Relaxed crystal structures

BiIn4Te3 (I4/mmm), relaxed in r2SCAN+rVV10:
{"group": "I4/mmm", "cell": {"a": 6.193, "c": 12.381}, "sites": [["Bi", "2a", 0, 0, 0], ["In", "4c", 0, 0.5, 0], ["In", "4e", 0, 0, 0.2505], ["Te", "2b", 0, 0, 0.5], ["Te", "4d", 0, 0.5, 0.25]]}

Pd2InSe3 (P-3m1), relaxed in r2SCAN+rVV10:
{"group": "P-3m1", "cell": {"a": 7.458, "c": 5.158}, "sites": [["Pd", "1a", 0, 0, 0], ["Pd", "3e", 0.5, 0, 0], ["In", "2d", "1/3", "2/3", 0.3554], ["Se", "6i", 0.1719, 0.8281, 0.7486]]}

BiIn4Te3 (Pm-3m), relaxed in r2SCAN+rVV10:
{"group": "Pm-3m", "cell": {"a": 6.193}, "sites": [["Bi", "1a", 0, 0, 0], ["Te", "3c", 0, 0.5, 0.5], ["In", "1b", 0.5, 0.5, 0.5], ["In", "3d", 0.5, 0, 0]]}
